Relaxed point defects in WMoS4 (P-6m2)

Each is one defect in a periodic cell, named by the atoms that it adds and removes. Nearby atoms may have rearranged, and its site needn't be the most stable one. Unless it was free, the lattice is the bulk crystal's, which may come from another functional.

One S vacancy (Mo9S35W9, charge -1, atomic moments summing to 0.9 μB), loosely relaxed in r2SCAN+rVV10:
53
Lattice="9.5143 0 0 4.7571 8.2396 0 0 0 12.4635" pbc="T T T"
W 3.165 1.827 0.003
W 6.338 1.827 0.002
W 4.751 4.574 0.005
W 7.924 4.573 0.003
W 11.094 4.574 0.002
W 6.337 7.321 0.004
W 9.51 7.32 0.005
W 12.68 7.321 0.003
S 1.581 0.918 1.562
S 4.756 0.916 1.563
S 7.931 0.918 1.561
S 3.168 3.661 1.564
S 6.343 3.661 1.563
S 9.514 3.657 1.561
S 4.755 6.41 1.565
S 7.927 6.408 1.564
S 11.1 6.408 1.564
S 9.521 7.323 4.649
S 3.124 1.829 4.67
S 6.392 1.856 4.655
S 7.945 4.508 4.658
S 11.066 4.516 4.668
S 4.757 4.579 4.679
S 6.323 7.378 4.677
S 12.72 7.398 4.682
Mo 4.768 0.922 6.206
Mo 9.491 3.602 6.242
Mo 3.163 3.656 6.216
Mo 6.36 3.656 6.227
Mo 4.769 6.429 6.217
Mo 7.94 6.397 6.202
Mo 11.106 6.41 6.201
Mo 1.608 0.913 6.291
Mo 7.946 0.994 6.256
S 9.526 7.318 7.741
S 3.197 1.831 7.793
S 6.344 1.818 7.789
S 9.529 1.815 7.802
S 4.753 4.584 7.765
S 7.959 4.573 7.774
S 11.083 4.569 7.763
S 6.364 7.298 7.786
S 12.68 7.343 7.763
S 1.587 0.914 10.903
S 4.756 0.914 10.907
S 7.925 0.915 10.903
S 3.171 3.663 10.907
S 6.34 3.664 10.906
S 9.513 3.664 10.903
S 4.755 6.408 10.907
S 7.929 6.409 10.907
S 11.099 6.409 10.905
W 9.509 1.827 12.459

One interstitial S atom (Mo9S37W9, charge -2), relaxed in r2SCAN+rVV10:
55
Lattice="9.5143 0 0 4.7571 8.2396 0 0 0 12.4635" pbc="T T T"
S 1.608 0.924 1.384
S 4.756 0.928 1.404
S 7.894 0.921 1.378
S 3.186 3.648 1.405
S 6.321 3.649 1.401
S 9.51 3.642 1.432
S 4.748 6.381 1.387
S 7.914 6.409 1.431
S 11.104 6.406 1.429
S 14.263 8.236 3.158
S 3.168 1.832 4.806
S 6.364 1.828 4.805
S 9.527 1.842 4.838
S 4.765 4.602 4.803
S 7.955 4.591 4.834
S 11.089 4.593 4.828
S 6.368 7.325 4.849
S 9.52 7.309 4.83
S 12.682 7.323 4.843
Mo 1.598 0.923 6.391
Mo 4.772 0.919 6.353
Mo 7.943 0.919 6.389
Mo 3.179 3.679 6.352
Mo 6.356 3.672 6.353
Mo 9.524 3.681 6.431
Mo 4.768 6.424 6.39
Mo 7.951 6.407 6.434
Mo 11.106 6.415 6.431
S 6.334 1.845 7.912
S 9.522 1.831 7.944
S 3.201 1.851 7.91
S 4.764 4.568 7.909
S 7.916 4.567 7.948
S 11.125 4.575 7.948
S 6.348 7.331 7.948
S 9.525 7.352 7.949
S 12.701 7.332 7.95
S 1.575 0.908 10.742
S 4.751 0.888 10.739
S 7.929 0.908 10.742
S 3.151 3.665 10.741
S 6.356 3.671 10.739
S 4.753 6.409 10.743
S 9.51 3.666 10.777
S 7.935 6.397 10.774
S 11.078 6.391 10.775
W 3.172 1.825 12.273
W 6.325 1.832 12.267
W 9.506 1.816 12.31
W 4.753 4.561 12.27
W 7.918 4.566 12.336
W 11.094 4.562 12.337
W 6.331 7.318 12.31
W 9.503 7.318 12.336
W 12.676 7.315 12.308

One interstitial S atom (Mo9S37W9, charge -1, atomic moments summing to 0.8 μB), loosely relaxed in r2SCAN+rVV10:
55
Lattice="9.5143 0 0 4.7571 8.2396 0 0 0 12.4635" pbc="T T T"
S 1.658 1.114 1.367
S 4.774 1.081 1.409
S 7.89 1.112 1.37
S 3.2 3.798 1.424
S 6.343 3.8 1.425
S 9.528 3.793 1.444
S 4.768 6.566 1.414
S 7.938 6.563 1.449
S 11.119 6.56 1.448
S 9.523 0.149 3.216
S 9.51 1.571 4.773
S 3.151 1.676 4.79
S 6.344 1.673 4.788
S 4.746 4.446 4.789
S 7.932 4.431 4.804
S 11.069 4.431 4.805
S 9.499 7.158 4.82
S 6.373 7.134 4.86
S 12.629 7.135 4.867
Mo 4.752 0.777 6.339
Mo 3.161 3.522 6.333
Mo 6.339 3.517 6.335
Mo 1.596 0.745 6.378
Mo 7.907 0.747 6.379
Mo 9.498 3.519 6.393
Mo 7.938 6.242 6.412
Mo 11.073 6.248 6.409
Mo 4.748 6.259 6.384
S 3.181 1.704 7.896
S 6.315 1.699 7.898
S 9.504 1.67 7.904
S 4.746 4.413 7.896
S 7.911 4.406 7.924
S 11.094 4.406 7.922
S 6.337 7.165 7.939
S 9.502 7.207 7.936
S 12.67 7.168 7.941
S 4.774 1.028 10.741
S 1.603 1.061 10.749
S 7.941 1.062 10.751
S 3.182 3.837 10.762
S 6.36 3.838 10.762
S 9.528 3.822 10.789
S 7.949 6.546 10.793
S 11.104 6.543 10.793
S 4.771 6.569 10.784
W 3.205 1.988 12.275
W 6.333 1.993 12.276
W 9.526 1.977 12.312
W 4.771 4.724 12.32
W 6.362 7.484 12.332
W 9.524 7.464 12.348
W 12.685 7.482 12.332
W 7.936 4.72 12.353
W 11.112 4.717 12.352

One interstitial W atom (Mo9S36W10, charge +4), relaxed in r2SCAN+rVV10:
55
Lattice="9.5143 0 0 4.7571 8.2396 0 0 0 12.4635" pbc="T T T"
W 3.184 1.878 0.028
W 6.323 1.883 0.033
W 4.753 4.606 0.029
W 7.917 4.634 0.001
W 6.344 7.373 0.018
W 9.509 7.389 0.01
W 12.675 7.374 0.016
S 1.51 1.033 1.541
S 9.515 3.734 1.541
S 4.756 0.962 1.591
S 8.003 1.023 1.553
S 3.16 3.711 1.576
S 6.354 3.716 1.587
S 4.757 6.44 1.597
S 7.937 6.463 1.567
S 11.092 6.462 1.563
W 0.025 0.029 3.187
S 9.504 1.883 4.616
S 9.52 7.275 4.647
S 3.189 1.783 4.662
S 6.334 1.779 4.66
S 4.759 4.5 4.702
S 7.914 4.531 4.653
S 11.118 4.535 4.665
S 6.264 7.171 4.694
S 12.772 7.183 4.7
Mo 1.582 0.858 6.169
Mo 4.764 0.855 6.214
Mo 7.942 0.861 6.185
Mo 3.174 3.599 6.237
Mo 6.356 3.598 6.235
Mo 9.518 3.643 6.205
Mo 7.954 6.357 6.199
Mo 11.095 6.361 6.203
Mo 4.766 6.288 6.329
S 9.52 1.778 7.739
S 3.144 1.745 7.763
S 6.372 1.747 7.765
S 4.762 4.45 7.834
S 7.946 4.536 7.778
S 11.087 4.535 7.778
S 6.372 7.284 7.785
S 9.516 7.267 7.771
S 12.67 7.28 7.791
S 1.607 0.968 10.906
S 4.761 0.98 10.917
S 7.902 0.967 10.904
S 3.191 3.704 10.917
S 6.325 3.704 10.92
S 9.512 3.77 10.869
S 4.757 6.453 10.933
S 7.913 6.479 10.913
S 11.112 6.478 10.911
W 9.505 1.933 12.391
W 11.102 4.633 12.461

One interstitial W atom (Mo9S36W10, charge +3, atomic moments summing to 2.8 μB), relaxed in r2SCAN+rVV10:
55
Lattice="9.5143 0 0 4.7571 8.2396 0 0 0 12.4635" pbc="T T T"
S 1.574 0.921 1.479
S 4.762 0.925 1.528
S 7.95 0.92 1.484
S 3.172 3.678 1.53
S 6.356 3.68 1.537
S 9.52 3.679 1.509
S 4.762 6.435 1.482
S 7.936 6.422 1.508
S 11.105 6.422 1.506
W 0.004 0.002 3.129
S 3.17 1.817 4.733
S 6.338 1.817 4.73
S 4.755 4.559 4.729
S 7.919 4.56 4.698
S 11.103 4.561 4.707
S 6.325 7.318 4.75
S 9.512 7.315 4.709
S 9.512 1.806 4.753
S 12.702 7.319 4.752
Mo 1.604 0.916 6.315
Mo 4.759 0.902 6.28
Mo 7.913 0.918 6.314
Mo 3.171 3.652 6.279
Mo 6.348 3.653 6.277
Mo 9.514 3.674 6.256
Mo 4.761 6.376 6.314
Mo 7.948 6.385 6.254
Mo 11.084 6.388 6.255
S 3.181 1.823 7.849
S 6.33 1.824 7.846
S 9.513 1.843 7.841
S 4.757 4.548 7.846
S 7.941 4.571 7.821
S 11.084 4.57 7.822
S 6.364 7.297 7.839
S 9.511 7.294 7.822
S 12.663 7.297 7.837
S 9.518 3.692 10.846
S 7.946 6.415 10.846
S 11.092 6.415 10.844
S 1.61 0.941 10.855
S 4.764 0.942 10.865
S 7.912 0.942 10.852
S 3.189 3.671 10.865
S 6.337 3.67 10.866
S 4.762 6.398 10.85
W 3.192 1.852 12.433
W 6.326 1.854 12.435
W 9.512 1.864 12.381
W 4.76 4.564 12.434
W 7.926 4.586 12.421
W 11.104 4.585 12.419
W 6.361 7.32 12.381
W 9.515 7.337 12.418
W 12.669 7.323 12.38

One interstitial Mo atom (Mo10S36W9, charge +4), relaxed in r2SCAN+rVV10:
55
Lattice="9.5143 0 0 4.7571 8.2396 0 0 0 12.4635" pbc="T T T"
S 1.568 0.928 1.527
S 4.751 0.91 1.546
S 7.935 0.919 1.522
S 3.162 3.66 1.546
S 9.511 3.67 1.527
S 4.75 6.396 1.538
S 7.935 6.402 1.532
S 11.091 6.403 1.52
S 6.345 3.661 1.562
Mo 14.259 8.231 3.145
S 3.184 1.838 4.714
S 6.337 1.837 4.703
S 9.538 1.848 4.695
S 4.763 4.566 4.707
S 7.928 4.578 4.673
S 11.115 4.579 4.69
S 6.348 7.331 4.714
S 9.522 7.332 4.692
S 12.693 7.301 4.705
Mo 9.522 3.679 6.23
Mo 7.954 6.403 6.234
Mo 11.101 6.409 6.239
Mo 1.616 0.934 6.28
Mo 4.767 0.919 6.261
Mo 7.928 0.933 6.252
Mo 3.179 3.672 6.261
Mo 6.362 3.671 6.252
Mo 4.771 6.385 6.273
S 3.184 1.838 7.825
S 6.357 1.834 7.808
S 9.516 1.847 7.804
S 4.768 4.572 7.821
S 7.951 4.583 7.797
S 11.087 4.585 7.8
S 6.364 7.317 7.807
S 9.517 7.312 7.802
S 12.683 7.325 7.8
S 1.592 0.915 10.888
S 4.757 0.928 10.888
S 7.912 0.92 10.884
S 3.186 3.655 10.889
S 6.325 3.655 10.891
S 9.507 3.671 10.869
S 4.757 6.395 10.887
S 7.922 6.404 10.881
S 11.092 6.403 10.875
W 9.504 1.853 12.415
W 7.909 4.565 12.442
W 11.097 4.566 12.436
W 6.35 7.305 12.434
W 9.505 7.325 12.436
W 12.662 7.306 12.422
W 3.173 1.831 12.452
W 6.321 1.836 12.457
W 4.753 4.559 12.459

One interstitial Mo atom (Mo10S36W9, charge +2), relaxed in r2SCAN+rVV10:
55
Lattice="9.5143 0 0 4.7571 8.2396 0 0 0 12.4635" pbc="T T T"
S 1.569 0.901 1.238
S 4.736 0.913 1.459
S 7.936 0.914 1.459
S 3.161 3.64 1.461
S 9.513 3.641 1.464
S 6.339 3.657 1.482
S 4.764 6.41 1.46
S 7.912 6.412 1.463
S 11.092 6.4 1.47
Mo 1.607 0.937 3.522
S 6.35 1.823 4.775
S 4.754 4.59 4.773
S 7.943 4.589 4.766
S 11.104 4.575 4.772
S 9.516 7.329 4.771
S 12.69 7.328 4.767
S 3.181 1.839 4.868
S 9.533 1.827 4.861
S 6.348 7.349 4.857
Mo 4.784 0.905 6.347
Mo 7.928 0.903 6.34
Mo 3.177 3.695 6.348
Mo 6.357 3.674 6.312
Mo 9.525 3.694 6.345
Mo 4.746 6.418 6.34
Mo 7.96 6.409 6.343
Mo 11.108 6.415 6.314
Mo 1.603 0.929 6.474
S 3.223 1.861 7.938
S 6.356 1.853 7.886
S 9.483 1.857 7.93
S 4.783 4.582 7.887
S 7.922 4.578 7.888
S 11.106 4.597 7.898
S 6.35 7.289 7.93
S 9.535 7.32 7.898
S 12.673 7.316 7.896
S 1.578 0.906 10.765
S 4.78 0.901 10.794
S 7.889 0.897 10.793
S 3.172 3.682 10.795
S 6.338 3.657 10.825
S 9.503 3.687 10.792
S 4.725 6.378 10.791
S 7.949 6.379 10.789
S 11.093 6.401 10.822
W 3.2 1.841 12.305
W 9.458 1.846 12.301
W 6.334 7.258 12.3
W 6.332 1.82 12.379
W 4.746 4.567 12.38
W 7.92 4.568 12.381
W 11.09 4.562 12.371
W 9.5 7.315 12.372
W 12.677 7.313 12.373

One interstitial Mo atom (Mo10S36W9, charge +3, atomic moments summing to 2.7 μB), relaxed in r2SCAN+rVV10:
55
Lattice="9.5143 0 0 4.7571 8.2396 0 0 0 12.4635" pbc="T T T"
S 1.581 0.914 1.478
S 4.754 0.91 1.525
S 7.929 0.911 1.485
S 3.166 3.661 1.527
S 6.346 3.663 1.536
S 9.512 3.664 1.512
S 4.754 6.408 1.488
S 7.93 6.405 1.512
S 11.095 6.405 1.508
Mo 0.001 -0.001 3.13
S 3.18 1.835 4.73
S 6.343 1.835 4.726
S 9.521 1.834 4.745
S 4.762 4.574 4.726
S 7.929 4.577 4.7
S 11.109 4.579 4.71
S 6.347 7.328 4.748
S 9.52 7.329 4.712
S 12.692 7.325 4.755
Mo 1.61 0.931 6.305
Mo 4.767 0.918 6.279
Mo 7.923 0.933 6.304
Mo 3.179 3.669 6.278
Mo 6.356 3.669 6.274
Mo 9.521 3.689 6.258
Mo 4.769 6.394 6.305
Mo 7.956 6.4 6.259
Mo 11.09 6.402 6.262
S 3.186 1.838 7.844
S 6.342 1.839 7.841
S 9.52 1.854 7.835
S 4.765 4.568 7.841
S 7.947 4.585 7.824
S 11.092 4.583 7.825
S 6.368 7.315 7.834
S 9.518 7.313 7.826
S 12.674 7.316 7.833
S 11.087 6.4 10.849
S 1.599 0.923 10.858
S 4.757 0.924 10.862
S 7.908 0.923 10.856
S 3.181 3.658 10.863
S 6.33 3.656 10.864
S 9.51 3.673 10.85
S 4.755 6.386 10.856
S 7.935 6.4 10.851
W 3.186 1.838 12.428
W 6.317 1.84 12.431
W 9.505 1.846 12.389
W 4.753 4.548 12.432
W 7.919 4.57 12.423
W 11.096 4.57 12.42
W 6.352 7.305 12.39
W 9.507 7.321 12.419
W 12.663 7.308 12.389

One interstitial Mo atom (Mo10S36W9, charge +1, atomic moments summing to 0.8 μB), relaxed in r2SCAN+rVV10:
55
Lattice="9.5143 0 0 4.7571 8.2396 0 0 0 12.4635" pbc="T T T"
S 1.558 0.884 1.268
S 4.727 0.904 1.458
S 7.929 0.905 1.456
S 3.152 3.623 1.462
S 6.332 3.644 1.477
S 9.505 3.626 1.462
S 4.757 6.395 1.459
S 7.905 6.396 1.462
S 11.086 6.39 1.472
Mo 1.621 1.018 3.535
S 6.361 1.831 4.79
S 9.496 1.823 4.837
S 3.251 1.854 4.837
S 4.772 4.607 4.772
S 7.941 4.599 4.763
S 11.113 4.568 4.779
S 9.525 7.343 4.779
S 12.692 7.339 4.775
S 6.347 7.394 4.827
Mo 3.208 3.695 6.345
Mo 6.364 3.687 6.32
Mo 9.514 3.692 6.337
Mo 4.754 6.434 6.336
Mo 7.961 6.423 6.336
Mo 11.113 6.414 6.318
Mo 4.8 0.919 6.37
Mo 7.928 0.911 6.362
Mo 1.609 0.957 6.465
S 3.228 1.869 7.937
S 6.364 1.866 7.905
S 9.49 1.867 7.929
S 4.792 4.599 7.889
S 7.928 4.594 7.887
S 11.113 4.59 7.886
S 6.357 7.311 7.911
S 9.536 7.314 7.899
S 12.679 7.311 7.899
S 1.569 0.891 10.768
S 4.769 0.888 10.793
S 7.884 0.883 10.791
S 6.331 3.646 10.824
S 3.162 3.669 10.796
S 9.498 3.675 10.792
S 4.718 6.367 10.792
S 7.941 6.37 10.791
S 11.086 6.389 10.822
W 3.184 1.824 12.307
W 9.456 1.83 12.302
W 6.325 7.249 12.306
W 6.324 1.806 12.375
W 4.737 4.554 12.379
W 7.916 4.556 12.378
W 11.083 4.551 12.372
W 9.493 7.304 12.372
W 12.67 7.301 12.373

W in place of one S atom (Mo9S35W10, charge +2), loosely relaxed in r2SCAN+rVV10:
54
Lattice="9.5143 0 0 4.7571 8.2396 0 0 0 12.4635" pbc="T T T"
W 3.13 1.809 0.073
W 6.335 1.831 0.083
W 9.553 1.806 0.113
W 4.752 4.572 0.087
W 7.921 4.573 0.103
W 11.092 4.597 0.075
W 9.526 7.309 0.076
W 12.664 7.312 0.085
W 6.338 7.37 0.12
S 4.747 0.894 1.643
S 3.141 3.664 1.645
S 11.099 6.41 1.646
S 7.925 0.901 1.651
S 6.338 3.661 1.653
S 9.545 3.66 1.662
S 4.74 6.418 1.654
S 7.941 6.437 1.663
W 1.65 0.969 1.912
S 3.143 1.81 4.604
S 6.343 1.827 4.631
S 9.537 1.814 4.609
S 4.758 4.573 4.63
S 7.93 4.574 4.631
S 11.1 4.582 4.629
S 6.344 7.341 4.609
S 9.521 7.316 4.63
S 12.683 7.317 4.63
Mo 1.587 0.913 6.196
Mo 4.759 0.911 6.173
Mo 7.934 0.912 6.174
Mo 3.171 3.661 6.171
Mo 6.347 3.661 6.183
Mo 9.524 3.662 6.175
Mo 4.759 6.41 6.175
Mo 7.937 6.411 6.177
Mo 11.107 6.41 6.184
S 3.175 1.829 7.733
S 6.341 1.822 7.734
S 9.509 1.831 7.735
S 4.753 4.573 7.734
S 7.934 4.575 7.735
S 11.102 4.571 7.738
S 6.343 7.313 7.736
S 9.514 7.322 7.739
S 12.691 7.322 7.739
S 1.578 0.911 10.942
S 4.767 0.898 10.982
S 7.928 0.905 10.998
S 3.16 3.684 10.983
S 6.348 3.67 10.995
S 9.515 3.671 11
S 4.747 6.418 11.001
S 7.932 6.411 11.004
S 11.099 6.411 10.974

W in place of one S atom (Mo9S35W10, charge -2, atomic moments summing to 1.7 μB), loosely relaxed in r2SCAN+rVV10:
54
Lattice="9.5143 0 0 4.7571 8.2396 0 0 0 12.4635" pbc="T T T"
W 6.316 1.813 0.113
W 4.732 4.56 0.116
W 7.904 4.559 0.128
W 11.078 4.573 0.124
W 9.5 7.304 0.123
W 12.654 7.304 0.127
W 3.107 1.793 0.222
W 9.533 1.787 0.24
W 6.316 7.356 0.241
S 4.746 0.877 1.692
S 7.893 0.879 1.697
S 6.319 3.645 1.668
S 3.133 3.669 1.693
S 9.519 3.666 1.695
S 4.709 6.397 1.696
S 7.936 6.406 1.695
S 11.078 6.395 1.676
W 1.622 0.943 2.721
S 9.51 1.794 4.321
S 3.241 1.872 4.337
S 6.311 7.349 4.319
S 6.361 1.845 4.53
S 4.783 4.589 4.526
S 7.94 4.589 4.526
S 11.116 4.604 4.513
S 9.542 7.328 4.514
S 12.685 7.325 4.52
Mo 1.605 0.931 5.931
Mo 4.774 0.909 6.064
Mo 7.957 0.913 6.055
Mo 3.175 3.686 6.059
Mo 6.364 3.678 6.075
Mo 9.559 3.678 6.058
Mo 4.769 6.438 6.054
Mo 7.962 6.446 6.061
Mo 11.119 6.423 6.084
S 9.576 1.824 7.549
S 3.148 1.821 7.556
S 6.362 1.832 7.623
S 4.766 4.596 7.622
S 7.965 4.599 7.613
S 11.12 4.582 7.63
S 9.53 7.34 7.634
S 12.713 7.339 7.633
S 6.364 7.385 7.551
S 6.327 3.653 11.023
S 11.083 6.398 11.012
S 1.564 0.901 11.144
S 4.702 0.913 11.054
S 7.948 0.917 11.065
S 3.143 3.618 11.055
S 9.5 3.608 11.07
S 4.771 6.424 11.066
S 7.874 6.421 11.071

W in place of one S atom (Mo9S35W10, charge -4), relaxed in r2SCAN+rVV10:
54
Lattice="9.5143 0 0 4.7571 8.2396 0 0 0 12.4635" pbc="T T T"
W 6.334 1.818 0.091
W 4.746 4.573 0.094
W 7.921 4.568 0.103
W 11.096 4.588 0.114
W 9.521 7.313 0.112
W 12.672 7.314 0.112
W 3.123 1.802 0.241
W 9.549 1.802 0.237
W 6.338 7.359 0.237
S 4.774 0.889 1.69
S 7.909 0.889 1.686
S 3.157 3.69 1.69
S 6.332 3.651 1.653
S 9.531 3.688 1.68
S 4.724 6.406 1.685
S 7.961 6.406 1.68
S 11.097 6.406 1.671
W 1.595 0.921 2.846
S 3.213 1.85 4.223
S 9.473 1.832 4.231
S 6.325 7.288 4.235
S 11.099 4.594 4.526
S 9.525 7.319 4.525
S 12.674 7.319 4.523
S 6.344 1.819 4.563
S 4.75 4.587 4.561
S 7.922 4.579 4.56
Mo 1.594 0.923 5.861
Mo 4.755 0.871 6.1
Mo 7.951 0.874 6.091
Mo 3.132 3.691 6.099
Mo 6.346 3.669 6.085
Mo 9.56 3.69 6.093
Mo 7.969 6.444 6.095
Mo 11.105 6.417 6.103
Mo 4.73 6.452 6.092
S 3.102 1.795 7.534
S 9.593 1.803 7.531
S 6.352 7.411 7.537
S 6.35 1.823 7.642
S 4.753 4.59 7.642
S 7.934 4.584 7.638
S 11.101 4.586 7.662
S 9.52 7.325 7.665
S 12.689 7.329 7.668
S 4.71 0.924 11.049
S 6.34 3.66 11.005
S 11.103 6.41 10.996
S 7.972 0.928 11.051
S 3.157 3.62 11.051
S 9.524 3.62 11.058
S 4.791 6.438 11.053
S 7.896 6.434 11.058
S 1.586 0.913 11.156

W in place of one S atom (Mo9S35W10, charge +1, atomic moments summing to 0.9 μB), loosely relaxed in r2SCAN+rVV10:
54
Lattice="9.5143 0 0 4.7571 8.2396 0 0 0 12.4635" pbc="T T T"
W 6.342 1.82 0.129
W 7.913 4.549 0.12
W 11.099 4.537 0.131
W 4.773 4.562 0.118
W 9.535 7.315 0.082
W 12.659 7.322 0.088
W 3.111 1.721 0.153
W 9.568 1.725 0.156
S 4.742 0.869 1.689
S 7.941 0.878 1.693
S 3.167 3.612 1.675
S 9.528 3.604 1.678
S 6.346 3.658 1.692
S 11.102 6.389 1.655
S 4.779 6.528 1.661
S 7.919 6.505 1.664
W 1.626 0.222 2.171
S 3.149 1.86 4.593
S 6.338 1.876 4.606
S 9.527 1.864 4.591
S 4.753 4.622 4.596
S 7.926 4.623 4.595
S 11.096 4.624 4.596
S 6.347 7.439 4.572
S 9.52 7.371 4.599
S 12.674 7.372 4.597
Mo 3.169 3.714 6.147
Mo 9.518 3.714 6.149
Mo 4.751 6.464 6.135
Mo 7.939 6.463 6.141
Mo 1.584 0.983 6.185
Mo 4.754 0.961 6.154
Mo 7.93 0.961 6.153
Mo 6.343 3.715 6.152
Mo 11.102 6.459 6.151
S 3.178 1.888 7.721
S 6.339 1.878 7.712
S 9.499 1.887 7.72
S 4.752 4.632 7.702
S 7.927 4.629 7.705
S 11.097 4.622 7.711
S 6.339 7.363 7.698
S 9.508 7.366 7.712
S 12.689 7.367 7.709
S 1.589 0.899 10.957
S 4.752 0.919 11.025
S 7.939 0.916 11.026
S 6.342 3.648 11.025
S 8.003 6.344 10.95
S 4.689 6.352 10.953
S 11.104 6.353 10.998
S 3.175 3.603 11.058
S 9.516 3.59 11.061
W 6.351 7.278 12.407

W in place of one S atom (Mo9S35W10, charge -1, atomic moments summing to 2.6 μB), loosely relaxed in r2SCAN+rVV10:
54
Lattice="9.5143 0 0 4.7571 8.2396 0 0 0 12.4635" pbc="T T T"
W 6.333 1.821 0.033
W 4.747 4.568 0.035
W 7.919 4.567 0.044
W 11.09 4.571 0.036
W 9.508 7.312 0.036
W 12.669 7.311 0.039
W 3.131 1.804 0.064
W 9.54 1.805 0.073
W 6.336 7.348 0.074
S 4.731 0.899 1.596
S 7.942 0.898 1.599
S 3.145 3.642 1.596
S 9.535 3.635 1.601
S 6.337 3.656 1.592
S 4.751 6.426 1.599
S 7.918 6.435 1.601
S 11.091 6.4 1.589
W 1.633 0.945 2.182
S 3.13 1.812 4.578
S 6.345 1.838 4.612
S 9.555 1.815 4.575
S 4.764 4.58 4.609
S 7.929 4.583 4.609
S 11.104 4.591 4.611
S 9.522 7.328 4.609
S 12.689 7.33 4.606
S 6.346 7.378 4.565
Mo 4.77 6.424 6.149
Mo 1.588 0.921 6.186
Mo 4.755 0.922 6.151
Mo 7.943 0.922 6.152
Mo 3.173 3.666 6.15
Mo 6.349 3.671 6.165
Mo 9.527 3.667 6.152
Mo 7.932 6.425 6.151
Mo 11.112 6.422 6.163
S 3.18 1.84 7.719
S 6.345 1.828 7.713
S 9.51 1.841 7.72
S 4.754 4.586 7.712
S 7.938 4.587 7.711
S 11.103 4.579 7.715
S 6.346 7.32 7.72
S 9.513 7.331 7.714
S 12.702 7.333 7.716
S 4.749 0.908 10.943
S 3.162 3.655 10.946
S 6.341 3.66 10.945
S 11.094 6.403 10.933
S 1.581 0.909 10.973
S 7.934 0.909 10.954
S 9.51 3.647 10.957
S 4.757 6.413 10.955
S 7.915 6.408 10.958

W in place of one S atom (Mo9S35W10, charge -3, atomic moments summing to 0.9 μB), relaxed in r2SCAN+rVV10:
54
Lattice="9.5143 0 0 4.7571 8.2396 0 0 0 12.4635" pbc="T T T"
W 6.32 1.812 0.108
W 4.733 4.562 0.115
W 7.906 4.56 0.124
W 11.082 4.574 0.127
W 9.504 7.308 0.125
W 12.657 7.306 0.127
W 3.117 1.793 0.235
W 9.533 1.786 0.244
W 6.318 7.357 0.25
S 4.754 0.881 1.7
S 7.893 0.881 1.697
S 6.32 3.645 1.667
S 3.137 3.671 1.7
S 9.521 3.668 1.693
S 4.71 6.397 1.699
S 7.941 6.403 1.693
S 11.08 6.396 1.679
W 1.623 0.952 2.806
S 9.489 1.817 4.244
S 3.26 1.864 4.29
S 6.333 7.335 4.26
S 6.367 1.831 4.544
S 4.773 4.597 4.544
S 7.934 4.582 4.535
S 11.115 4.607 4.511
S 9.543 7.326 4.514
S 12.681 7.323 4.515
Mo 1.6 0.93 5.879
Mo 4.776 0.898 6.073
Mo 7.959 0.885 6.079
Mo 3.158 3.694 6.073
Mo 6.362 3.674 6.074
Mo 9.567 3.682 6.061
Mo 11.114 6.421 6.089
Mo 4.744 6.457 6.075
Mo 7.963 6.451 6.057
S 3.125 1.809 7.535
S 9.592 1.814 7.533
S 6.36 7.405 7.533
S 6.358 1.828 7.631
S 4.76 4.595 7.626
S 7.958 4.597 7.611
S 11.111 4.584 7.636
S 9.521 7.335 7.637
S 12.697 7.332 7.654
S 6.327 3.655 11.022
S 11.087 6.399 11.013
S 4.704 0.913 11.055
S 7.956 0.918 11.063
S 3.145 3.616 11.059
S 9.507 3.61 11.071
S 4.777 6.429 11.069
S 7.878 6.425 11.074
S 1.571 0.904 11.158

Mo in place of one S atom (Mo10S35W9, charge +2), loosely relaxed in r2SCAN+rVV10:
54
Lattice="9.5143 0 0 4.7571 8.2396 0 0 0 12.4635" pbc="T T T"
W 3.104 1.805 0.114
W 6.268 1.811 0.103
W 9.457 1.8 0.074
W 4.692 4.542 0.107
W 7.859 4.538 0.112
W 11.039 4.537 0.113
W 6.27 7.288 0.111
W 9.453 7.29 0.107
W 12.628 7.275 0.104
S 7.888 0.895 1.641
S 1.501 0.892 1.677
S 4.696 0.888 1.659
S 3.117 3.637 1.669
S 6.277 3.638 1.666
S 9.449 3.608 1.679
S 4.699 6.372 1.666
S 7.872 6.381 1.662
S 11.039 6.377 1.662
Mo 8.834 1.428 3.902
S 3.214 1.876 4.61
S 6.584 1.941 4.598
S 4.854 4.627 4.629
S 8.027 4.554 4.581
S 11.164 4.574 4.607
S 6.372 7.416 4.583
S 9.614 7.372 4.564
S 12.899 7.462 4.595
Mo 4.86 0.949 6.11
Mo 1.602 0.964 6.137
Mo 9.565 3.642 6.135
Mo 3.26 3.707 6.147
Mo 8.033 6.465 6.1
Mo 11.184 6.467 6.113
Mo 6.448 3.732 6.19
Mo 4.869 6.458 6.188
Mo 8.032 0.966 6.293
S 3.241 1.846 7.673
S 4.829 4.614 7.731
S 8.047 4.646 7.695
S 11.15 4.613 7.671
S 6.465 7.384 7.694
S 9.606 7.37 7.665
S 6.373 1.891 7.752
S 9.609 1.878 7.755
S 12.756 7.307 7.753
S 1.536 0.88 11.003
S 4.691 0.89 11.008
S 7.86 0.881 11.007
S 3.109 3.632 11.006
S 6.283 3.637 11.002
S 9.456 3.642 11.005
S 4.7 6.376 11.003
S 7.867 6.377 11.013
S 11.042 6.371 11.008
